Relaxed point defects in SnZn26Te27 (P3m1)

Each is one defect in a periodic cell, named by the atoms that it adds and removes. Nearby atoms may have rearranged, and its site needn't be the most stable one. Unless it was free, the lattice is the bulk crystal's, which may come from another functional.

Zn in place of one Te atom (SnTe26Zn27, charge -2), loosely relaxed in r2SCAN+rVV10:
54
Lattice="0 0 -10.6383 -6.474 -11.2133 0 -12.948 0 0" pbc="T T T"
Zn -8.458 -7.765 -10.605
Zn -6.403 -3.77 -10.621
Zn -3.917 -0.026 -10.593
Te -12.916 -0.017 -8.072
Te -17.245 -7.505 -8.009
Te -12.924 -7.494 -8.006
Te -6.434 -3.756 -7.959
Te -15.064 -3.742 -8.003
Te -10.747 -3.737 -7.976
Te -8.606 -0.035 -7.977
Te -8.588 -7.468 -7.93
Te -4.285 -0.036 -7.925
Zn -6.441 -8.827 -7.064
Zn -15.085 -8.746 -7.114
Zn -10.749 -8.739 -7.114
Zn -12.909 -4.993 -7.113
Zn -8.603 -4.991 -7.058
Zn -4.247 -5.02 -7.113
Zn -6.44 -1.255 -7.062
Zn -10.832 -1.213 -7.061
Zn -2.04 -1.22 -7.053
Te -15.07 -8.753 -4.454
Te -12.902 -5.019 -4.457
Te -10.715 -8.77 -4.434
Te -6.413 -8.747 -4.428
Te -8.586 -5.003 -4.401
Te -4.281 -5.003 -4.443
Te -10.751 -1.267 -4.414
Te -6.431 -1.274 -4.402
Te -2.087 -1.291 -4.416
Zn -15.058 -6.26 -3.56
Zn -12.906 -9.971 -3.527
Zn -10.757 -6.269 -3.524
Zn -6.417 -6.275 -3.504
Zn -8.599 -2.507 -3.509
Zn -4.239 -2.512 -3.503
Zn -17.203 -9.979 -3.445
Zn -12.89 -2.559 -3.448
Zn -8.413 -10.089 -3.234
Zn -10.042 -9.182 -1.448
Te -12.895 -10.028 -0.866
Te -15.069 -6.261 -0.913
Te -10.726 -6.24 -0.865
Te -6.43 -6.248 -0.857
Te -8.576 -2.516 -0.86
Te -4.263 -2.528 -0.854
Te -12.891 -2.426 -0.851
Te -17.327 -10.06 -0.845
Sn -7.926 -10.328 -0.577
Zn -17.202 -7.579 -0.058
Zn -14.976 -3.753 -0.052
Zn -15.154 -11.2 -0.018
Zn -12.911 -7.503 -0.036
Zn -10.805 -3.699 -0.014

Zn in place of one Te atom (SnTe26Zn27, charge -4), loosely relaxed in r2SCAN+rVV10:
54
Lattice="0 0 -10.6383 -6.474 -11.2133 0 -12.948 0 0" pbc="T T T"
Sn -12.334 -0.352 -10.316
Te -12.949 -7.478 -8.114
Te -4.382 -7.457 -8.057
Te -2.216 -3.729 -8.055
Te -15.174 -11.183 -8.045
Te -10.915 -11.198 -8.01
Te -8.732 -7.373 -7.988
Te -10.857 -3.687 -8.048
Te -6.554 -3.696 -7.989
Te -6.706 -11.099 -7.428
Zn -15.117 -8.664 -7.227
Zn -12.996 -5.007 -7.217
Zn -10.923 -1.16 -7.19
Zn -4.386 -4.96 -7.133
Zn -10.773 -8.752 -7.042
Zn -6.598 -8.512 -6.975
Zn -8.712 -4.95 -7.039
Zn -2.411 -1.282 -6.984
Zn -6.522 -1.192 -7.035
Te -15.072 -8.691 -4.591
Te -12.964 -5.03 -4.581
Te -4.375 -4.964 -4.453
Te -10.808 -1.243 -4.474
Te -10.727 -8.756 -4.415
Te -6.563 -8.645 -4.382
Te -8.66 -4.932 -4.381
Te -6.53 -1.238 -4.373
Te -2.276 -1.244 -4.39
Zn -17.299 -9.879 -3.764
Zn -13.04 -2.509 -3.738
Zn -12.916 -9.912 -3.551
Zn -10.812 -6.275 -3.565
Zn -15.141 -6.216 -3.624
Zn -8.689 -2.451 -3.457
Zn -6.486 -6.219 -3.423
Zn -4.336 -2.504 -3.418
Zn -8.638 -10.013 -2.869
Te -16.917 -9.778 -1.178
Te -12.946 -2.897 -1.153
Te -15.157 -6.217 -0.962
Te -12.758 -9.972 -0.92
Te -10.692 -6.395 -0.932
Te -6.631 -6.271 -0.809
Te -8.651 -2.481 -0.828
Te -4.352 -2.338 -0.805
Zn -7.872 -10.347 -0.647
Zn -10.133 -10.8 -0.176
Zn -14.953 -11.139 -0.086
Zn -8.641 -8.207 -0.09
Zn -12.953 -7.473 -0.149
Zn -4.406 -7.421 -0.103
Zn -10.767 -3.913 -0.088
Zn -6.392 -3.781 -0.084
Zn -2.26 -3.712 -0.101

Zn in place of one Te atom (SnTe26Zn27, charge +1, atomic moments summing to 0.5 μB), relaxed in r2SCAN+rVV10:
54
Lattice="0 0 -10.6383 -6.474 -11.2133 0 -12.948 0 0" pbc="T T T"
Zn -17.195 -7.489 -10.621
Zn -6.436 -3.772 -10.612
Zn -10.752 -3.742 -10.612
Zn -2.17 -3.749 -10.626
Zn -8.591 -0.072 -10.594
Zn -4.38 -0.037 -10.586
Zn -8.618 -7.018 -10.497
Te -8.605 -7.559 -7.976
Te -17.224 -7.486 -7.99
Te -12.954 -7.473 -8.013
Te -15.08 -3.754 -7.984
Te -10.751 -3.792 -7.977
Te -6.448 -3.769 -7.978
Te -8.58 -0.021 -7.963
Te -4.293 -0.028 -7.966
Te -12.865 -0.064 -7.816
Zn -15.074 -8.74 -7.091
Zn -10.833 -8.744 -7.14
Zn -6.389 -8.737 -7.065
Zn -12.926 -4.998 -7.088
Zn -8.586 -5.028 -7.098
Zn -4.28 -4.997 -7.095
Zn -6.437 -1.282 -7.074
Zn -2.152 -1.286 -7.056
Zn -10.658 -1.327 -7.04
Te -10.813 -8.715 -4.513
Te -8.606 -4.997 -4.451
Te -15.08 -8.729 -4.445
Te -6.435 -8.717 -4.438
Te -12.937 -4.981 -4.437
Te -4.292 -4.979 -4.446
Te -10.753 -1.273 -4.408
Te -6.455 -1.265 -4.43
Te -2.148 -1.234 -4.42
Zn -17.223 -9.98 -3.578
Zn -12.928 -9.986 -3.559
Zn -8.621 -9.901 -3.633
Zn -15.093 -6.238 -3.568
Zn -10.763 -6.245 -3.613
Zn -6.444 -6.222 -3.588
Zn -12.938 -2.49 -3.567
Zn -8.588 -2.515 -3.533
Zn -4.298 -2.499 -3.536
Zn -9.179 -10.117 -1.295
Te -17.172 -9.974 -0.908
Te -12.988 -9.989 -0.905
Te -10.83 -6.251 -0.939
Te -6.411 -6.268 -0.927
Te -15.087 -6.219 -0.917
Te -12.94 -2.495 -0.883
Te -8.6 -2.539 -0.882
Te -4.315 -2.512 -0.886
Sn -6.826 -10.926 -0.018
Zn -12.978 -7.52 -0.002

Zn in place of one Te atom (SnTe26Zn27, charge -3, atomic moments summing to 0.5 μB), relaxed in r2SCAN+rVV10:
54
Lattice="0 0 -10.6383 -6.474 -11.2133 0 -12.948 0 0" pbc="T T T"
Te -17.24 -7.506 -8.02
Te -12.932 -7.494 -8.009
Te -8.583 -7.48 -7.958
Te -6.434 -3.759 -7.97
Te -15.061 -3.749 -8.008
Te -12.897 -0.03 -8.041
Te -10.744 -3.733 -7.948
Te -4.285 -0.054 -7.947
Te -8.618 -0.048 -7.949
Zn -15.083 -8.751 -7.108
Zn -6.439 -8.822 -7.067
Zn -10.746 -8.746 -7.108
Zn -12.903 -4.999 -7.107
Zn -8.599 -5.012 -7.065
Zn -4.248 -5.021 -7.114
Zn -6.432 -1.257 -7.054
Zn -2.044 -1.223 -7.057
Zn -10.833 -1.22 -7.001
Te -15.061 -8.755 -4.444
Te -10.704 -8.768 -4.445
Te -6.401 -8.748 -4.436
Te -12.893 -5.011 -4.446
Te -8.581 -5.007 -4.406
Te -4.275 -4.999 -4.446
Te -10.743 -1.275 -4.364
Te -6.421 -1.271 -4.393
Te -2.08 -1.288 -4.425
Zn -15.051 -6.259 -3.564
Zn -12.878 -9.959 -3.504
Zn -10.751 -6.286 -3.51
Zn -6.41 -6.279 -3.507
Zn -8.577 -2.515 -3.491
Zn -4.223 -2.505 -3.504
Zn -17.199 -9.971 -3.431
Zn -12.903 -2.553 -3.426
Zn -8.419 -10.076 -3.223
Zn -10.146 -9.12 -1.53
Te -12.91 -10.027 -0.853
Te -15.07 -6.251 -0.918
Te -10.722 -6.254 -0.859
Te -6.426 -6.25 -0.867
Te -4.256 -2.521 -0.861
Te -17.341 -10.07 -0.833
Te -8.577 -2.512 -0.849
Te -12.873 -2.41 -0.827
Sn -7.987 -10.325 -0.614
Zn -17.202 -7.581 -0.079
Zn -14.969 -3.741 -0.062
Zn -15.143 -11.171 -0.009
Zn -10.42 -11.195 -0.001
Zn -8.47 -7.794 -0.012
Zn -12.91 -7.506 -0.042
Zn -6.398 -3.768 -0.011
Zn -10.811 -3.744 -0.011

Sn in place of one Te atom (Sn2Te26Zn26, charge -2), loosely relaxed in r2SCAN+rVV10:
54
Lattice="0 0 -10.6383 -6.474 -11.2133 0 -12.948 0 0" pbc="T T T"
Zn -6.536 -3.702 -10.597
Sn -12.483 -0.257 -10.361
Te -12.937 -7.472 -8.084
Te -15.22 -11.183 -8.047
Te -10.923 -11.205 -7.964
Te -4.366 -7.453 -8.048
Te -8.708 -7.369 -7.97
Te -2.205 -3.723 -8.044
Te -10.87 -3.649 -8.048
Te -6.549 -3.697 -7.946
Te -6.701 -11.103 -7.414
Zn -15.104 -8.676 -7.206
Zn -12.977 -4.994 -7.193
Zn -10.789 -8.723 -7.052
Zn -4.354 -4.965 -7.125
Zn -8.736 -4.911 -7.065
Zn -10.917 -1.167 -7.062
Zn -6.587 -1.191 -7.06
Zn -6.564 -8.524 -6.991
Zn -2.389 -1.289 -6.988
Te -15.025 -8.695 -4.574
Te -12.932 -5.05 -4.563
Te -4.333 -4.978 -4.46
Te -10.698 -8.767 -4.421
Te -6.485 -8.61 -4.389
Te -8.656 -4.935 -4.416
Te -2.265 -1.301 -4.385
Te -10.804 -1.241 -4.417
Te -6.525 -1.244 -4.409
Zn -17.231 -9.874 -3.759
Zn -13.011 -2.552 -3.723
Zn -12.885 -9.943 -3.557
Zn -10.775 -6.281 -3.565
Zn -15.103 -6.229 -3.597
Zn -6.482 -6.166 -3.48
Zn -8.667 -2.466 -3.485
Zn -4.376 -2.522 -3.468
Zn -8.502 -10.046 -3.276
Te -16.988 -9.753 -1.171
Te -12.993 -2.821 -1.135
Te -12.804 -10 -0.913
Te -10.689 -6.332 -0.924
Te -15.082 -6.244 -0.941
Te -6.509 -6.153 -0.85
Te -8.699 -2.452 -0.85
Te -4.401 -2.502 -0.84
Sn -8.312 -10.147 -0.735
Zn -15.027 -11.118 -0.084
Zn -12.891 -7.501 -0.098
Zn -4.332 -7.394 -0.08
Zn -10.824 -3.851 -0.083
Zn -2.237 -3.764 -0.075
Zn -10.503 -11.176 -0.012
Zn -8.517 -7.736 -0.012

Sn in place of one Te atom (Sn2Te26Zn26, charge -1, atomic moments summing to 0.6 μB), relaxed in r2SCAN+rVV10:
54
Lattice="0 0 -10.6383 -6.474 -11.2133 0 -12.948 0 0" pbc="T T T"
Sn -6.471 -11.201 -10.593
Zn -8.566 -7.599 -10.613
Zn -6.483 -3.735 -10.603
Zn -4.175 -0.001 -10.61
Te -12.944 -7.475 -8.068
Te -15.141 -11.204 -8.002
Te -4.323 -7.462 -8.024
Te -8.661 -7.411 -7.955
Te -10.816 -3.709 -8.001
Te -6.508 -3.72 -7.954
Te -2.174 -3.745 -8.024
Te -4.385 -0.009 -7.95
Te -6.545 -11.179 -7.622
Zn -15.087 -8.698 -7.157
Zn -12.956 -5.005 -7.153
Zn -10.796 -8.716 -7.105
Zn -8.664 -4.955 -7.051
Zn -4.33 -4.976 -7.11
Zn -6.501 -8.602 -7.046
Zn -2.277 -1.29 -7.045
Zn -10.792 -1.24 -7.042
Zn -6.513 -1.231 -7.048
Te -15.05 -8.709 -4.517
Te -10.756 -8.736 -4.474
Te -12.932 -5.031 -4.512
Te -4.328 -4.978 -4.453
Te -6.465 -8.662 -4.437
Te -8.64 -4.96 -4.407
Te -10.778 -1.251 -4.407
Te -2.206 -1.285 -4.436
Te -6.496 -1.243 -4.403
Zn -17.232 -9.912 -3.676
Zn -12.977 -2.538 -3.668
Zn -15.108 -6.226 -3.587
Zn -12.898 -9.95 -3.532
Zn -8.571 -10.003 -3.473
Zn -10.774 -6.267 -3.536
Zn -6.473 -6.202 -3.5
Zn -8.627 -2.489 -3.489
Zn -4.338 -2.506 -3.499
Te -17.072 -9.837 -1.045
Te -12.973 -2.712 -1.034
Te -12.895 -9.998 -0.891
Sn -8.716 -9.921 -0.942
Te -10.74 -6.252 -0.895
Te -15.092 -6.24 -0.938
Te -6.492 -6.188 -0.861
Te -8.653 -2.48 -0.851
Te -4.366 -2.503 -0.861
Zn -12.909 -7.493 -0.079
Zn -15.048 -11.185 -0.021
Zn -4.322 -7.402 -0.034
Zn -10.789 -3.791 -0.019
Zn -2.227 -3.769 -0.035

Sn in place of one Zn atom (Sn2Te27Zn25, charge +2), loosely relaxed in r2SCAN+rVV10:
54
Lattice="0 0 -10.6383 -6.474 -11.2133 0 -12.948 0 0" pbc="T T T"
Zn -6.481 -3.74 -10.576
Sn -12.895 -0.038 -10.293
Te -12.984 -7.447 -8.088
Te -15.085 -11.207 -8.003
Te -17.242 -7.461 -8.015
Te -8.621 -7.479 -8.019
Te -15.106 -3.752 -8.011
Te -10.781 -3.754 -8.005
Te -6.473 -3.742 -7.955
Te -4.311 -0.007 -8.016
Zn -10.828 -8.698 -7.304
Te -12.888 -0.035 -7.336
Zn -15.085 -8.719 -7.127
Zn -6.444 -8.631 -7.112
Zn -12.935 -4.987 -7.132
Zn -8.626 -4.985 -7.113
Zn -4.313 -4.979 -7.109
Zn -6.469 -1.251 -7.113
Zn -2.225 -1.307 -7.087
Zn -10.615 -1.341 -6.981
Te -11.06 -8.556 -4.66
Te -15.109 -8.705 -4.485
Te -12.969 -4.972 -4.493
Te -8.63 -4.976 -4.466
Te -4.311 -4.986 -4.458
Te -6.487 -1.249 -4.465
Te -6.356 -8.589 -4.436
Te -2.236 -1.402 -4.416
Te -10.716 -1.291 -4.355
Sn -8.761 -9.881 -3.713
Zn -17.192 -10.011 -3.579
Zn -13.018 -10.011 -3.56
Zn -15.102 -6.224 -3.57
Zn -10.796 -6.125 -3.57
Zn -12.888 -2.517 -3.585
Zn -6.486 -6.104 -3.486
Zn -8.572 -2.531 -3.491
Zn -4.447 -2.546 -3.477
Te -12.933 -9.956 -0.933
Te -17.14 -9.911 -0.944
Te -8.68 -9.938 -0.923
Te -15.12 -6.225 -0.943
Te -10.794 -6.249 -0.944
Te -6.467 -6.208 -0.874
Te -12.936 -2.64 -0.946
Te -8.609 -2.509 -0.869
Te -4.339 -2.516 -0.868
Zn -12.968 -7.46 -0.073
Zn -8.631 -7.398 -0.016
Zn -4.303 -7.429 -0.009
Zn -10.73 -3.785 -0.008
Zn -2.192 -3.771 -0.007
Zn -8.562 -0.031 -0.006
Zn -4.379 -0.042 -0.016

Sn in place of one Zn atom (Sn2Te27Zn25, charge +1, atomic moments summing to 0.7 μB), relaxed in r2SCAN+rVV10:
54
Lattice="0 0 -10.6383 -6.474 -11.2133 0 -12.948 0 0" pbc="T T T"
Zn -6.473 -3.743 -10.567
Zn -4.387 -0.036 -10.628
Sn -12.881 -0.045 -10.293
Te -12.976 -7.455 -8.111
Te -17.241 -7.462 -8.032
Te -8.626 -7.464 -7.999
Te -15.108 -3.753 -8.027
Te -10.785 -3.733 -8.011
Te -8.632 -0.002 -8.006
Te -4.324 -0.008 -7.984
Te -6.475 -3.74 -7.945
Zn -10.829 -8.693 -7.257
Zn -12.936 -4.994 -7.163
Te -0.002 -0.002 -7.247
Zn -15.081 -8.718 -7.15
Zn -6.439 -8.607 -7.08
Zn -8.637 -4.976 -7.103
Zn -4.308 -4.983 -7.109
Zn -2.243 -1.326 -7.052
Zn -6.482 -1.245 -7.102
Zn -10.677 -1.308 -6.983
Te -11.082 -8.542 -4.629
Te -15.095 -8.694 -4.515
Te -12.967 -4.995 -4.528
Te -8.632 -4.978 -4.452
Te -4.327 -4.978 -4.46
Te -6.259 -8.528 -4.44
Te -2.222 -1.526 -4.416
Te -10.705 -1.295 -4.358
Te -6.484 -1.246 -4.45
Sn -8.701 -9.923 -3.725
Zn -17.166 -9.995 -3.621
Zn -13.018 -9.995 -3.565
Zn -15.112 -6.216 -3.59
Zn -10.806 -6.137 -3.572
Zn -12.877 -2.557 -3.621
Zn -6.477 -6.105 -3.475
Zn -4.432 -2.551 -3.473
Zn -8.571 -2.53 -3.486
Te -17.099 -9.896 -1.005
Te -15.121 -6.22 -0.96
Te -12.928 -2.683 -1.001
Te -12.943 -9.962 -0.931
Te -8.748 -9.903 -0.861
Te -10.792 -6.237 -0.943
Te -6.466 -6.208 -0.859
Te -8.602 -2.512 -0.86
Te -4.339 -2.511 -0.857
Zn -12.969 -7.458 -0.094
Zn -17.238 -7.447 -0.027
Zn -8.638 -7.397 -0.002
Zn -15.122 -3.768 -0.024
Zn -10.743 -3.779 -0.015
Zn -8.576 -0.022 -0.013
